Relaxed crystal structures

Ba5Zn2(BO3)4F2 (C2/c), relaxed in r2SCAN:
{"group": "C2/c", "cell": {"a": 25.791, "b": 7.286, "c": 8.007, "beta": 105.54}, "sites": [["Ba", "4e", 0, 0.0691, 0.25], ["Ba", "8f", 0.0747, 0.3893, 0.6653], ["Ba", "8f", 0.1675, 0.0936, 0.4035], ["Zn", "8f", 0.1912, 0.3456, 0.0167], ["B", "8f", 0.0767, 0.1929, 0.03], ["B", "8f", 0.2249, 0.3477, 0.7239], ["O", "8f", 0.0244, 0.2526, 0.9602], ["O", "8f", 0.0874, 0.0168, 0.0913], ["O", "8f", 0.1172, 0.3183, 0.0286], ["O", "8f", 0.1819, 0.2739, 0.772], ["O", "8f", 0.2179, 0.4093, 0.5559], ["O", "8f", 0.2243, 0.1438, 0.1644], ["F", "8f", 0.0776, 0.3124, 0.3513]]}

BaZn(BO3)F (P-6), relaxed in r2SCAN:
{"group": "P-6", "cell": {"a": 5.061, "c": 4.294}, "sites": [["Ba", "1a", 0, 0, 0], ["Zn", "1d", "1/3", "2/3", 0.5], ["B", "1f", "2/3", "1/3", 0.5], ["F", "1c", "1/3", "2/3", 0], ["O", "3k", 0.3836, 0.3097, 0.5]]}

Zn4B6O13 (I-43m), relaxed in r2SCAN:
{"group": "I-43m", "cell": {"a": 7.463}, "sites": [["Zn", "8c", 0.1527, 0.1527, 0.1527], ["B", "12d", 0.25, 0.5, 0], ["O", "2a", 0, 0, 0], ["O", "24g", 0.14, 0.14, 0.4151]]}

Zn3(BO3)F3 (P63/m), relaxed in r2SCAN:
{"group": "P6_3/m", "cell": {"a": 8.867, "c": 3.168}, "sites": [["Zn", "6h", 0.3701, 0.0296, 0.25], ["B", "2c", "1/3", "2/3", 0.25], ["O", "6h", 0.3977, 0.553, 0.25], ["F", "6h", 0.2974, 0.208, 0.25]]}

Ba2Zn(BO3)2 (R-3m), relaxed in r2SCAN:
{"group": "R-3m", "cell": {"a": 5.361, "c": 16.574}, "sites": [["Zn", "3a", 0, 0, 0], ["Ba", "6c", 0, 0, 0.2239], ["B", "6c", 0, 0, 0.4106], ["O", "18h", 0.184, -0.184, 0.0773]]}

Ba2Zn(BO3)2 (C2/m), relaxed in r2SCAN:
{"group": "C2/m", "cell": {"a": 9.498, "b": 5.261, "c": 6.247, "beta": 117.18}, "sites": [["Zn", "2a", 0, 0, 0], ["Ba", "4i", 0.2135, 0, 0.6779], ["B", "4i", 0.4286, 0, 0.2277], ["O", "4i", 0.2736, 0, 0.1895], ["O", "8j", 0.5077, 0.2278, 0.2466]]}

Ba2Zn(BO3)F3 (R3m), relaxed in r2SCAN:
{"group": "R3m", "cell": {"a": 5.499, "c": 15.522}, "sites": [["Zn", "3a", 0, 0, 0], ["Ba", "3a", 0, 0, 0.2189], ["Ba", "3a", 0, 0, 0.7313], ["B", "3a", 0, 0, 0.4135], ["O", "9b", 0.1873, -0.1873, 0.0761], ["F", "9b", -0.1641, 0.1641, 0.9196]]}

Ba2Zn(BO3)2 (C2/m), relaxed in r2SCAN:
{"group": "C2/m", "cell": {"a": 12.024, "b": 5.211, "c": 9.753, "beta": 111.07}, "sites": [["Ba", "4i", 0.0755, 0, 0.3737], ["Ba", "4i", 0.3978, 0, 0.1075], ["Zn", "4i", 0.2649, 0, 0.7221], ["B", "4i", 0.1315, 0, 0.0844], ["B", "4i", 0.3583, 0, 0.4265], ["O", "4i", 0.156, 0, 0.9579], ["O", "4i", 0.3388, 0, 0.5581], ["O", "8j", 0.1189, 0.2309, 0.1497], ["O", "8j", 0.1305, 0.27, 0.6388]]}

Zn3(BO3)2 (Pnnm), relaxed in r2SCAN:
{"group": "Pnnm", "cell": {"a": 4.53, "b": 5.462, "c": 8.423}, "sites": [["Zn", "2a", 0, 0, 0], ["Zn", "4f", 0.5, 0, 0.311], ["B", "4g", 0.542, 0.2563, 0], ["O", "4g", 0.2499, 0.3221, 0], ["O", "8h", 0.6976, 0.2062, 0.139]]}
